Relaxed structures from a DFT study of these cases:
- HfCl4 adsorbed on a full inhibitor layer of trimethoxy(propyl)silane (bound by Si(nPr)(OMe)3 + H* → SiC5H13O2* + CH4O; 2.8 per nm²), less one molecule per cell, on amorphous SiO2 with 4.1 OH per nm²
- the reaction O-H* + HfCl4 → O-HfCl3* + HCl at a full inhibitor layer of trimethoxy(propyl)silane (bound by Si(nPr)(OMe)3 + H* → SiC5H13O2* + CH4O; 2.8 per nm²), less one molecule per cell, on amorphous SiO2 with 4.1 OH per nm²
- the reaction O-[C5H13O2Si]* + HfCl4 → O-HfCl3* + [C5H13O2Si]Cl at a full inhibitor layer of trimethoxy(propyl)silane (bound by Si(nPr)(OMe)3 + H* → SiC5H13O2* + CH4O; 2.8 per nm²) on amorphous SiO2 with 4.1 OH per nm²
- the reaction O-[C5H13O2Si]* + HfCl4 → O-HfCl3* + [C5H13O2Si]Cl at a full inhibitor layer of trimethoxy(propyl)silane (bound by Si(nPr)(OMe)3 + H* → SiC5H13O2* + CH4O; 2.8 per nm²), less one molecule per cell, on amorphous SiO2 with 4.1 OH per nm²
- the reaction O-H* + HfCl4 → O-HfCl3* + HCl at a full inhibitor layer of trimethoxy(propyl)silane (bound by Si(nPr)(OMe)3 + H* → SiC5H13O2* + CH4O; 2.8 per nm²) on amorphous SiO2 with 4.1 OH per nm²
- HfCl4 adsorbed on a full inhibitor layer of trimethoxy(propyl)silane (bound by Si(nPr)(OMe)3 + H* → SiC5H13O2* + CH4O; 2.8 per nm²) on amorphous SiO2 with 4.1 OH per nm²

They can include metastable forms and reference structures, such as a clean host or a free molecule. Learned potentials proposed many of the starting structures, and made any amorphous part.

A slab (C20Cl4H60HfO68Si33), relaxed in r2SCAN+rVV10 with the first 34 atoms held:
186
Lattice="12.0481 0 0 -0.1842 12.0409 0 0 0 30" pbc="T T F"
H 6.495 8.504 6
H 1.397 2.37 6.221
H 5.891 4.253 6.189
H 11.44 11.547 6.236
O 0.269 11.591 6.618
O 0.771 2.226 6.933
O 8.161 3.645 7.092
H 10.633 4.226 7.212
Si 6.606 3.958 7.436
Si 6.571 8.685 7.449
Si 0.771 0.764 7.654
O 7.192 10.182 7.744
H 2.94 4.14 7.884
Si 9.444 3.98 8.027
O 5.941 2.668 8.148
O 7.549 7.546 8.092
O 5.076 8.57 8.086
O 2.237 0.405 8.21
O 6.488 5.182 8.481
O 9.145 0.083 8.704
O 11.695 0.874 8.784
O 9.067 5.368 8.81
O 3.884 10.753 8.875
O 9.703 2.679 8.951
Si 7.654 6.183 8.968
Si 7.948 10.878 9.001
Si 3.326 0.06 9.346
Si 10.2 1.178 9.301
Si 4.285 9.267 9.312
O 8.806 9.659 9.647
O 2.968 8.441 9.835
O 6.863 11.426 10.101
O 5.329 9.28 10.562
O 2.308 11.819 10.685
Si 3.013 4.305 9.32
O 3.04 5.899 9.45
O 4.472 1.16 9.662
Si 5.354 2.516 9.656
O 4.366 3.736 9.994
O 1.779 3.61 10.111
O 7.351 6.432 10.549
Si 2.842 7.019 10.567
O 6.543 2.639 10.756
O 10.345 1.113 10.909
O 1.378 6.748 11.23
Si 9.204 9.484 11.218
O 10.68 10.044 11.499
Si 1.312 3.326 11.636
O 11.743 3.286 11.566
O 4.114 7.037 11.59
O 9.043 3.2 11.747
O 9.017 7.976 11.743
Si 7.122 11.494 11.703
Si 10.451 2.388 11.92
Si 4.958 8.404 11.915
Si 7.602 2.474 11.965
Si 7.669 7.099 11.994
Si 1.994 0.302 12.123
O 7.916 0.891 12.065
O 8.196 10.38 12.097
O 1.979 1.934 12.166
O 0.311 11.839 12.383
O 6.405 8.001 12.498
O 1.768 4.573 12.599
Si 1.188 6.101 12.717
O 5.883 11.256 12.718
O 3.957 9.312 12.796
Si 11.37 10.654 12.827
O 7.938 6.067 13.201
O 2.742 11.656 13.255
O 10.691 1.881 13.429
O 7.056 2.886 13.429
O 11.776 5.997 13.422
O 0.132 9.388 13.429
O 1.938 7.241 13.61
Si 3.345 10.295 13.913
O 10.292 11.333 13.858
H 4.358 3.097 14.113
Si 1.138 8.481 14.323
Si 5.886 11.38 14.343
Si 10.183 0.78 14.493
H 0.904 1.958 14.474
H 5.4 4.499 14.453
H 3.646 4.668 14.545
C 4.477 3.991 14.734
Si 8.447 6.022 14.745
O 6.082 0.882 14.756
O 8.64 1.15 14.818
Si 7.26 2.007 14.787
O 2.276 9.499 14.828
O 9.823 6.892 14.907
O 4.515 10.763 14.913
H 2.587 1.705 15.011
O 8.802 4.461 15.012
Si 11.362 6.42 14.961
O 7.1 10.563 15.046
H 1.851 3.319 15.084
C 1.66 2.253 15.203
Cl 4.625 7.268 15.273
O 0.217 7.723 15.411
H 5.924 6.964 15.464
H 10.405 9.667 15.588
O 7.419 6.691 15.823
O 10.94 0.873 15.903
H 8.953 4.273 15.95
O 11.639 5.255 16.033
O 4.463 3.649 16.11
O 6.981 2.803 16.154
H 2.41 5.736 16.443
O 1.212 2.02 16.531
O 0.682 11.382 16.544
O 8.7 9.082 16.6
C 10.115 9.407 16.6
Si 7.516 10.24 16.572
H 2.749 11.556 16.697
Si 0.191 0.805 16.884
H 10.65 8.53 16.938
H 4.744 0.725 17.076
Si 5.613 3.016 17.056
H 7.458 0.517 17.184
H 2.265 4.154 17.158
H 4.392 9.008 17.233
H 2.052 10.021 17.239
C 1.905 11.098 17.22
O 6.443 9.202 17.306
H 10.301 10.231 17.285
H 9.09 0.008 17.373
C 2.089 5.217 17.354
Si 0.263 5.356 17.548
H 4.981 10.668 17.5
C 7.875 11.736 17.58
C 4.991 1.461 17.848
Hf 7.762 7.356 17.752
H 1.313 8.081 17.785
C 5.128 9.618 17.75
Cl 8.867 5.287 18.076
H 2.869 1.679 18.175
O 5.972 4.064 18.236
O 11.819 6.761 18.236
H 1.889 11.471 18.248
H 3.985 5.288 18.344
H 5.801 1.027 18.44
O 11.693 4.125 18.415
C 2.976 5.66 18.522
H 3.07 6.749 18.527
C 0.573 7.878 18.564
C 11.856 0.954 18.687
H -0.08 8.745 18.668
C 3.783 1.71 18.77
H 11.048 1.682 18.8
H 5.072 9.471 18.826
H 0.681 1.453 19.129
C 7.65 11.624 19.095
H 3.819 2.722 19.182
Cl 5.975 7 19.213
H 0.038 10.929 19.209
H 10.391 11.31 19.163
H 7.739 1.74 19.317
H 6.601 11.387 19.296
Cl 9.148 8.344 19.449
H 1.092 7.724 19.515
H 8.223 10.792 19.509
C 11.364 11.71 19.463
C 6.1 3.856 19.629
H 3.558 11.728 19.58
H 9.287 1.048 19.742
C 8.213 0.882 19.795
C 11.276 4.165 19.769
C 3.725 0.723 19.93
H 6.004 2.802 19.899
H 10.339 3.612 19.864
H 2.357 4.114 19.921
C 2.491 5.198 19.891
H 7.077 4.217 19.953
H 11.101 5.189 20.107
H 5.325 4.421 20.151
H 1.528 5.644 20.157
H -0.018 3.694 20.404
H 2.825 0.857 20.536
H 4.588 0.851 20.59
H 3.201 5.473 20.674
H 7.926 0.872 20.848
C 11.376 11.918 20.973
H 0.506 0.181 21.312
H 10.86 0.66 21.273
H 11.104 11.002 21.502

A slab (C20H60O68Si33), relaxed in r2SCAN+rVV10 with the first 34 atoms held:
181
Lattice="12.0481 0 0 -0.1842 12.0409 0 0 0 30" pbc="T T F"
H 6.495 8.504 6
H 1.397 2.37 6.221
H 5.891 4.253 6.189
H 11.44 11.547 6.235
O 0.269 11.591 6.618
O 0.771 2.226 6.933
O 8.161 3.645 7.092
H 10.633 4.226 7.212
Si 6.606 3.958 7.436
Si 6.571 8.685 7.449
Si 0.771 0.764 7.654
O 7.192 10.182 7.744
H 2.94 4.14 7.884
Si 9.444 3.98 8.027
O 5.941 2.668 8.148
O 7.549 7.546 8.092
O 5.076 8.57 8.086
O 2.237 0.405 8.21
O 6.488 5.182 8.481
O 9.145 0.083 8.704
O 11.695 0.874 8.784
O 9.067 5.368 8.81
O 3.884 10.753 8.875
O 9.703 2.679 8.951
Si 7.654 6.183 8.968
Si 7.948 10.878 9.001
Si 3.326 0.06 9.346
Si 10.2 1.178 9.301
Si 4.285 9.267 9.312
O 8.806 9.659 9.647
O 2.968 8.441 9.835
O 6.863 11.426 10.101
O 5.329 9.28 10.562
O 2.308 11.819 10.685
Si 3.024 4.305 9.329
O 3.043 5.899 9.472
O 4.474 1.16 9.663
Si 5.366 2.51 9.662
O 4.383 3.737 9.996
O 1.799 3.616 10.139
O 7.31 6.467 10.515
Si 2.853 7.026 10.584
O 6.557 2.622 10.77
O 10.346 1.088 10.903
Si 9.193 9.481 11.219
O 1.404 6.772 11.276
O 10.654 10.071 11.492
O 11.75 3.265 11.561
O 4.124 7.049 11.606
Si 1.32 3.329 11.661
O 9.028 7.964 11.723
Si 7.104 11.476 11.72
O 9.062 3.167 11.816
Si 10.482 2.338 11.92
Si 4.986 8.406 11.925
Si 7.603 2.428 11.99
Si 7.684 7.08 11.959
Si 1.988 0.31 12.118
O 7.953 0.858 12.051
O 8.153 10.335 12.103
O 1.992 1.942 12.196
O 0.294 11.874 12.345
O 6.42 7.958 12.517
O 1.743 4.579 12.636
Si 1.184 6.116 12.752
Si 11.385 10.667 12.805
O 5.888 11.302 12.779
O 4.016 9.285 12.875
O 8.003 5.927 13.017
O 2.724 11.636 13.24
O 0.215 9.408 13.313
O 10.72 1.854 13.429
O 11.742 6.061 13.385
O 7.061 2.812 13.461
H 9.396 3.85 13.68
O 1.927 7.221 13.703
Si 3.337 10.305 13.934
O 10.337 11.318 13.876
Si 1.107 8.512 14.323
H 5.389 4.882 14.409
Si 5.898 11.362 14.427
Si 10.244 0.759 14.526
H 4.464 3.366 14.527
Si 8.562 5.668 14.526
O 9.251 4.197 14.566
H 3.642 4.918 14.757
O 2.259 9.51 14.845
O 6.154 0.849 14.898
O 8.704 1.127 14.872
Si 7.317 1.98 14.859
H 1.109 2.341 14.909
C 4.574 4.377 14.933
Si 11.302 6.479 14.925
O 9.722 6.769 14.861
H 4.232 7.57 14.89
O 4.472 10.805 14.951
H 2.677 1.513 15.125
O 7.023 10.435 15.116
O 0.065 7.842 15.359
H 9.798 9.4 15.411
C 1.928 2.147 15.608
O 7.394 5.719 15.616
H 6.947 6.588 15.725
O 6.061 7.986 15.748
O 11.096 0.928 15.868
H 2.393 3.099 15.87
C 4.672 7.672 15.882
O 11.739 5.32 15.956
O 7.089 2.908 16.136
O 4.812 4.358 16.334
Si 6.846 9.314 16.314
H 4.577 6.721 16.408
H 4.14 8.451 16.431
C 9.535 9.45 16.466
O 0.353 11.024 16.649
O 8.312 8.759 16.707
O 1.458 1.544 16.803
H 9.462 10.501 16.763
Si 0.183 0.553 16.979
H 9.67 2.682 17.044
H 10.316 8.962 17.046
Si 5.92 3.474 17.15
H 2.191 6.864 17.227
H 4.797 1.287 17.317
H 9.057 4.32 17.294
H 1.02 9.209 17.305
H 2.229 10.509 17.387
C 1.172 10.263 17.529
Si 11.652 5.262 17.596
H 5.024 10.442 17.564
C 9.617 3.506 17.755
C 5.977 9.963 17.815
H 6.165 6.361 17.917
O 10.741 6.586 17.926
C 5.104 2.062 18.03
H 1.873 4.493 17.96
O 10.938 3.905 18.121
H 6.985 11.849 18.117
H 3.127 2.887 18.174
H 7.867 5.951 18.159
C 2.016 6.628 18.283
O 6.547 4.365 18.351
C 1.267 5.298 18.39
H 5.724 9.08 18.418
H 9.597 0.198 18.509
C 6.851 5.738 18.494
H 0.908 10.44 18.578
C 11.666 0.758 18.723
H 5.853 1.602 18.686
H 9.086 3.186 18.653
H 3.979 5.8 18.656
H 1.389 7.438 18.67
C 6.834 10.91 18.661
H 7.829 10.476 18.805
H 11.478 1.824 18.882
C 3.898 2.526 18.856
H 3.882 7.546 18.935
H 10.456 10.905 18.944
C 3.341 6.602 19.034
H 3.033 0.563 19.14
H 9.539 7.708 19.131
C 10.268 11.968 19.137
C 10.333 6.965 19.23
H 0.472 0.517 19.369
H 1.135 5.027 19.445
H 4.187 3.378 19.481
H 6.752 5.995 19.551
C 3.299 1.44 19.737
H 9.946 6.109 19.794
H 11.167 7.406 19.787
H 5.171 11.531 19.894
C 6.198 11.186 20.017
H 3.176 6.421 20.1
H 2.393 1.794 20.235
H 4.002 1.124 20.51
C 10.087 0.118 20.604
H 6.171 10.273 20.618
H 6.744 11.946 20.58
H 9.819 1.158 20.806
H 9.06 11.53 20.897
H 10.749 11.907 21.248

A slab (C15Cl3H47HfO66Si32), relaxed in r2SCAN+rVV10 with the first 34 atoms held:
164
Lattice="12.0481 0 0 -0.1842 12.0409 0 0 0 30" pbc="T T F"
H 6.495 8.504 6
H 1.397 2.37 6.221
H 5.891 4.253 6.189
H 11.44 11.547 6.235
O 0.269 11.591 6.618
O 0.771 2.226 6.933
O 8.161 3.645 7.092
H 10.633 4.226 7.212
Si 6.606 3.958 7.436
Si 6.571 8.685 7.449
Si 0.771 0.764 7.654
O 7.192 10.182 7.744
H 2.94 4.14 7.884
Si 9.444 3.98 8.027
O 5.941 2.668 8.148
O 7.549 7.546 8.092
O 5.076 8.57 8.086
O 2.237 0.405 8.21
O 6.488 5.182 8.481
O 9.145 0.083 8.704
O 11.695 0.874 8.784
O 9.067 5.368 8.81
O 3.884 10.753 8.875
O 9.703 2.679 8.951
Si 7.654 6.183 8.968
Si 7.948 10.878 9.001
Si 3.326 0.06 9.346
Si 10.2 1.178 9.301
Si 4.285 9.267 9.312
O 8.806 9.659 9.647
O 2.968 8.441 9.835
O 6.863 11.426 10.101
O 5.329 9.28 10.562
O 2.308 11.819 10.685
Si 3.018 4.305 9.331
O 3.012 5.898 9.488
O 4.473 1.162 9.663
Si 5.363 2.514 9.662
O 4.383 3.744 9.991
O 1.796 3.603 10.134
O 7.303 6.466 10.517
Si 2.839 7.031 10.597
O 6.561 2.624 10.766
O 10.347 1.09 10.903
Si 9.198 9.476 11.217
O 1.399 6.8 11.314
O 10.669 10.041 11.488
O 11.75 3.268 11.563
O 4.119 7.053 11.607
Si 1.322 3.331 11.66
O 9.016 7.959 11.725
Si 7.113 11.475 11.714
O 9.07 3.167 11.832
Si 10.492 2.333 11.928
Si 4.968 8.414 11.926
O 7.972 0.854 12.032
Si 7.61 2.418 11.979
Si 7.658 7.098 11.955
Si 1.993 0.314 12.119
O 8.166 10.338 12.102
O 1.992 1.944 12.192
O 0.296 11.873 12.317
O 6.407 7.98 12.521
O 1.737 4.585 12.626
Si 1.188 6.117 12.785
Si 11.415 10.651 12.786
O 5.896 11.315 12.771
O 3.998 9.291 12.874
O 7.95 5.954 13.041
O 2.717 11.641 13.249
O 0.27 9.408 13.29
O 10.74 1.838 13.432
O 11.747 6.056 13.437
O 7.083 2.777 13.462
H 9.302 3.858 13.661
O 1.935 7.21 13.745
Si 3.333 10.315 13.943
O 10.376 11.29 13.869
Si 1.125 8.515 14.337
Si 5.919 11.344 14.418
Si 10.294 0.728 14.529
O 9.238 4.236 14.548
Si 8.568 5.705 14.511
H 0.79 2.911 14.671
Cl 4.569 4.831 14.74
Si 7.367 1.927 14.843
O 6.199 0.816 14.936
O 8.745 1.074 14.859
O 9.695 6.81 14.863
O 2.274 9.509 14.872
O 4.493 10.798 14.939
Si 11.288 6.516 14.959
H 2.363 2.149 15.059
O 7.055 10.393 15.058
H 4.307 7.607 15.201
C 1.595 2.847 15.41
O 0.042 7.889 15.359
H 2.049 3.831 15.518
H 9.921 9.471 15.472
O 7.375 5.775 15.647
H 6.994 6.703 15.819
O 11.122 0.873 15.882
O 11.669 5.389 16.04
O 6.165 8.026 16.011
O 7.186 2.925 16.09
C 4.745 7.873 16.161
Si 6.955 9.431 16.393
H 4.293 8.792 16.53
C 9.646 9.584 16.517
Hf 5.931 4.295 16.586
O 1.102 11.798 16.555
O 1.075 2.456 16.673
O 8.425 8.896 16.776
H 9.559 10.649 16.752
H 3.279 0.23 16.933
Si 0.327 1.036 16.925
H 9.793 3.069 16.867
H 4.551 7.08 16.885
H 10.419 9.135 17.137
H 2.634 10.56 17.093
H 2.174 7.024 17.161
C 2.314 11.585 17.273
H 5.154 10.731 17.454
H 7.444 0.105 17.55
H 8.933 4.417 17.642
Cl 4.331 2.939 17.653
Si 11.564 5.448 17.686
C 9.646 3.604 17.806
C 6.115 10.32 17.781
O 10.557 6.726 17.889
C 1.801 7.046 18.193
H 1.052 7.846 18.215
O 10.883 4.106 18.298
H 1.817 4.865 18.28
H 9.811 0.397 18.406
C 6.989 11.446 18.351
H 2.176 11.722 18.35
Cl 6.383 5.617 18.506
C 1.143 5.696 18.514
H 9.229 2.923 18.551
H 5.888 9.593 18.572
C 11.842 1.043 18.693
H 7.929 11.019 18.713
H 10.716 11.137 18.831
H 11.615 2.082 18.949
H 9.158 7.772 18.938
H 3.402 8.34 18.91
C 10.659 0.142 19.05
H 5.561 0.628 19.123
H 3.706 6.613 19.145
C 9.986 7.092 19.138
C 2.932 7.384 19.155
H 0.661 0.777 19.309
C 6.488 0.17 19.474
H 0.954 5.629 19.593
H 9.603 6.217 19.67
H 10.725 7.597 19.77
H 7.126 0.967 19.861
H 2.554 7.454 20.178
H 6.059 11.544 20.305
C 10.246 0.274 20.51
H 9.967 1.306 20.741
H 9.21 11.675 20.751
H 11.069 0.001 21.173

A molecule (C5ClH13O2Si), relaxed in r2SCAN+rVV10:
22
C5ClH13O2Si
Si 0.371 0.1 -0.831
C -1.577 -1.938 2.312
C -0.622 -0.982 1.608
C -0.797 -0.996 0.086
H -1.445 -1.912 3.395
H -2.615 -1.681 2.094
H -1.413 -2.965 1.979
H -0.783 0.033 1.983
H 0.41 -1.244 1.863
H -0.681 -2.015 -0.299
H -1.814 -0.685 -0.178
C 1.184 2.201 0.731
O 0.393 1.639 -0.305
H 0.955 3.264 0.782
H 2.248 2.072 0.521
H 0.958 1.743 1.697
C 0.62 0.836 -3.401
O -0.061 0.099 -2.391
H 0.064 0.718 -4.329
H 0.669 1.896 -3.143
H 1.634 0.452 -3.54
Cl 2.303 -0.636 -0.636

A slab (C15Cl4H48HfO66Si32), relaxed in r2SCAN+rVV10 with the first 34 atoms held:
166
Lattice="12.0481 0 0 -0.1842 12.0409 0 0 0 30" pbc="T T F"
H 6.495 8.504 6
H 1.397 2.37 6.221
H 5.891 4.253 6.189
H 11.44 11.547 6.236
O 0.269 11.591 6.618
O 0.771 2.226 6.933
O 8.161 3.645 7.092
H 10.633 4.226 7.212
Si 6.606 3.958 7.436
Si 6.571 8.685 7.449
Si 0.771 0.764 7.654
O 7.192 10.182 7.744
H 2.94 4.14 7.884
Si 9.444 3.98 8.027
O 5.941 2.668 8.148
O 7.549 7.546 8.092
O 5.076 8.57 8.086
O 2.237 0.405 8.21
O 6.488 5.182 8.481
O 9.145 0.083 8.704
O 11.695 0.874 8.784
O 9.067 5.368 8.81
O 3.884 10.753 8.875
O 9.703 2.679 8.951
Si 7.654 6.183 8.968
Si 7.948 10.878 9.001
Si 3.326 0.06 9.346
Si 10.2 1.178 9.301
Si 4.285 9.267 9.312
O 8.806 9.659 9.647
O 2.968 8.441 9.835
O 6.863 11.426 10.101
O 5.329 9.28 10.562
O 2.308 11.819 10.685
Si 3.004 4.31 9.329
O 3.052 5.903 9.483
O 4.476 1.156 9.662
Si 5.35 2.516 9.653
O 4.356 3.729 9.992
O 1.769 3.64 10.139
O 7.309 6.454 10.519
Si 2.86 7.032 10.59
O 6.535 2.655 10.755
O 10.376 1.114 10.898
Si 9.19 9.465 11.216
O 1.418 6.792 11.291
O 10.675 10.003 11.467
O 11.733 3.307 11.599
O 4.116 7.074 11.629
O 9.054 3.187 11.743
Si 1.301 3.344 11.664
O 9.016 7.951 11.737
Si 7.126 11.497 11.728
O 7.992 0.884 11.946
Si 7.623 2.446 11.924
Si 10.463 2.368 11.93
Si 4.993 8.421 11.935
Si 7.679 7.059 11.966
Si 1.976 0.318 12.105
O 8.167 10.342 12.103
O 1.968 1.947 12.177
O 0.291 11.848 12.299
O 6.424 7.949 12.517
O 1.744 4.583 12.646
Si 1.208 6.121 12.759
Si 11.44 10.601 12.755
O 4.08 9.34 12.903
O 5.982 11.414 12.893
O 7.983 5.891 13.027
O 0.318 9.367 13.24
O 2.702 11.647 13.232
O 10.736 1.786 13.404
O 7.053 2.756 13.42
O 11.749 6.121 13.358
O 1.971 7.189 13.735
Si 3.344 10.348 13.943
O 10.407 11.206 13.857
Si 1.162 8.501 14.315
O 9.434 4.138 14.396
Si 10.262 0.65 14.453
Si 8.673 5.576 14.454
H 4.895 6.824 14.455
Si 5.911 11.364 14.542
O 8.673 0.913 14.646
H 1.001 1.772 14.62
Si 7.416 1.898 14.746
O 9.714 6.768 14.837
Si 11.311 6.533 14.892
O 2.298 9.505 14.854
H 10.211 4.035 14.962
O 4.431 10.906 14.976
O 6.204 0.86 15.127
H 2.65 1.487 15.24
O 6.928 10.313 15.207
H 1.937 3.108 15.306
O 0.075 7.876 15.343
C 1.723 2.042 15.397
C 4.968 7.3 15.433
H 4.295 8.154 15.472
O 7.553 5.398 15.62
H 9.645 9.698 15.637
O 6.332 7.69 15.65
H 7.045 6.231 15.81
O 10.946 0.874 15.869
H 7.356 3.887 15.924
O 11.67 5.299 15.877
O 7.381 2.88 16.06
H 4.668 6.576 16.194
Cl 4.548 3.639 16.302
Si 6.803 9.122 16.358
O 0.413 11.158 16.646
O 1.207 1.788 16.695
C 9.482 9.532 16.702
O 8.278 8.798 16.923
Si 0.086 0.641 16.975
H 10.307 8.942 17.094
H 4.584 9.604 17.231
H 9.439 10.498 17.213
H 2.217 10.455 17.39
Hf 5.901 2.078 17.516
Si 11.836 5.291 17.532
H 2.176 5.797 17.455
H 0.842 9.323 17.451
C 1.145 10.365 17.576
H 9.281 3.087 17.671
H 1.864 4.092 17.709
C 5.573 9.481 17.687
Cl 7.676 0.515 17.94
H 9.1 4.842 17.908
O 11.14 6.716 17.933
C 1.547 5.096 18.016
Cl 4.139 0.666 18.108
O 11.024 4.052 18.191
H 5.796 10.443 18.154
C 9.607 3.94 18.267
H 5.435 7.392 18.294
H 0.944 10.666 18.609
C 11.542 0.853 18.711
H 10.668 1.511 18.671
C 5.515 8.382 18.759
H 9.624 7.491 19.072
H 10.982 11.937 19.094
H 0.959 2.346 19.218
C 10.622 7.072 19.208
H 3.394 8.532 19.167
Cl 6.329 3.431 19.348
H 9.317 3.766 19.305
H 6.454 8.373 19.319
H 3.929 5.428 19.374
C 1.773 5.275 19.525
C 0.532 1.45 19.672
H 3.344 3.809 19.731
H 11.266 7.825 19.668
C 4.342 8.583 19.711
H 1.367 0.754 19.803
H 1.586 6.318 19.803
C 3.178 4.868 19.938
H 10.559 6.208 19.876
H 1.044 4.673 20.081
H 4.394 9.565 20.187
H 4.322 7.822 20.493
H 11.184 2.541 20.908
C 11.979 1.8 21.025
H 3.358 5.036 21.002
H 11.542 0.921 21.506
H 0.681 2.215 21.701

A slab (C15Cl4H48HfO66Si32), relaxed in r2SCAN+rVV10 with the first 34 atoms held:
166
Lattice="12.0481 0 0 -0.1842 12.0409 0 0 0 30" pbc="T T F"
H 6.495 8.504 6
H 1.397 2.37 6.221
H 5.891 4.253 6.189
H 11.44 11.547 6.235
O 0.269 11.591 6.618
O 0.771 2.226 6.933
O 8.161 3.645 7.092
H 10.633 4.226 7.212
Si 6.606 3.958 7.436
Si 6.571 8.685 7.449
Si 0.771 0.764 7.654
O 7.192 10.182 7.744
H 2.94 4.14 7.884
Si 9.444 3.98 8.027
O 5.941 2.668 8.148
O 7.549 7.546 8.092
O 5.076 8.57 8.086
O 2.237 0.405 8.21
O 6.488 5.182 8.481
O 9.145 0.083 8.704
O 11.695 0.874 8.784
O 9.067 5.368 8.81
O 3.884 10.753 8.875
O 9.703 2.679 8.951
Si 7.654 6.183 8.968
Si 7.948 10.878 9.001
Si 3.326 0.06 9.346
Si 10.2 1.178 9.301
Si 4.285 9.267 9.312
O 8.806 9.659 9.647
O 2.968 8.441 9.835
O 6.863 11.426 10.101
O 5.329 9.28 10.562
O 2.308 11.819 10.685
Si 2.993 4.313 9.331
O 2.997 5.905 9.494
O 4.472 1.164 9.663
Si 5.35 2.525 9.661
O 4.357 3.745 9.983
O 1.768 3.63 10.147
O 7.328 6.446 10.531
Si 2.834 7.037 10.605
O 6.522 2.67 10.787
O 10.348 1.109 10.902
Si 9.205 9.467 11.208
O 1.402 6.806 11.339
O 10.705 9.988 11.403
O 11.73 3.295 11.599
O 4.115 7.058 11.617
Si 1.299 3.349 11.674
Si 7.128 11.489 11.713
O 9.051 3.187 11.764
O 9.011 7.963 11.751
Si 10.457 2.363 11.933
Si 4.978 8.415 11.926
O 7.937 0.891 12.005
Si 7.609 2.465 11.967
Si 7.678 7.063 11.981
Si 1.989 0.338 12.104
O 8.214 10.377 12.094
O 1.981 1.963 12.195
O 0.292 11.886 12.261
O 6.41 7.948 12.518
O 1.728 4.59 12.657
Si 11.476 10.603 12.676
Si 1.188 6.124 12.809
O 5.934 11.304 12.796
O 4.008 9.315 12.858
O 7.993 5.918 13.072
O 0.41 9.397 13.116
O 2.716 11.676 13.237
O 10.729 1.775 13.406
O 7.114 2.8 13.485
O 11.75 6.086 13.469
O 1.948 7.202 13.779
O 10.424 11.164 13.785
Si 3.334 10.347 13.916
Si 1.154 8.555 14.279
Si 10.283 0.594 14.414
Si 5.92 11.344 14.442
Si 8.623 5.646 14.538
O 9.391 4.212 14.573
H 4.635 7.136 14.586
O 8.709 0.866 14.683
Si 7.419 1.833 14.757
O 6.179 0.833 14.946
H 0.567 3.177 14.931
O 9.698 6.806 14.902
O 2.277 9.548 14.853
O 4.477 10.825 14.928
Si 11.3 6.616 14.97
O 7.02 10.386 15.124
H 2.049 2.24 15.26
H 10.014 4.13 15.309
O -0.021 8.052 15.266
O 7.404 5.662 15.647
C 4.838 7.563 15.568
H 9.768 9.811 15.637
C 1.326 2.944 15.685
H 6.946 6.591 15.684
O 6.24 7.871 15.652
H 4.24 8.457 15.717
O 11.015 0.724 15.821
H 1.852 3.858 15.954
Cl 4.802 3.975 15.98
O 7.6 2.719 16.141
O 11.765 5.603 16.141
H 4.585 6.834 16.334
H 2.219 6.888 16.28
Si 6.877 9.254 16.319
O 1.153 11.888 16.424
H 8.477 2.624 16.549
H 3.26 0.583 16.748
O 8.354 8.779 16.75
C 9.53 9.584 16.676
Si 0.172 0.885 16.907
O 0.717 2.418 16.863
H 2.823 10.887 17.044
H 10.348 9.016 17.112
C 2.385 11.876 17.149
H 9.399 10.521 17.226
H 4.976 10.426 17.257
Hf 6.694 4.378 17.374
C 2.011 6.854 17.353
Si 0.333 6.092 17.625
H 3.111 8.696 17.595
H 1.375 8.902 17.677
C 5.821 9.893 17.7
H 2.751 6.162 17.772
Cl 9.071 4.476 17.928
C 2.194 8.242 17.982
O 11.262 7.162 18.133
H 2.417 0.037 18.215
H 5.396 9.041 18.242
H 7.159 11.553 18.16
H 9.447 0.291 18.308
H 9.948 1.96 18.408
C 11.573 0.526 18.603
Cl 6.033 6.293 18.566
O 0.612 4.904 18.671
C 6.555 10.81 18.697
C 10.121 0.969 18.84
H 11.485 11.492 18.8
H 11.513 3.221 18.928
Cl 6.191 2.756 19.004
H 8.184 9.444 19.165
H 0.183 1.02 19.326
H 5.815 11.393 19.252
H 9.68 6.983 19.436
C 10.699 7.378 19.414
C 11.911 4.049 19.508
C 2.285 8.19 19.501
H 10.668 8.453 19.608
C 7.421 10.032 19.679
H 3.136 7.58 19.814
H 1.389 7.749 19.944
H 2.409 9.188 19.927
H 11.083 4.572 19.989
H 11.286 6.902 20.204
C 9.75 1.014 20.315
H 0.539 3.662 20.273
H 6.807 9.332 20.251
H 7.914 10.7 20.385
H 8.699 1.273 20.453
H 9.936 0.05 20.794
H 10.352 1.762 20.839
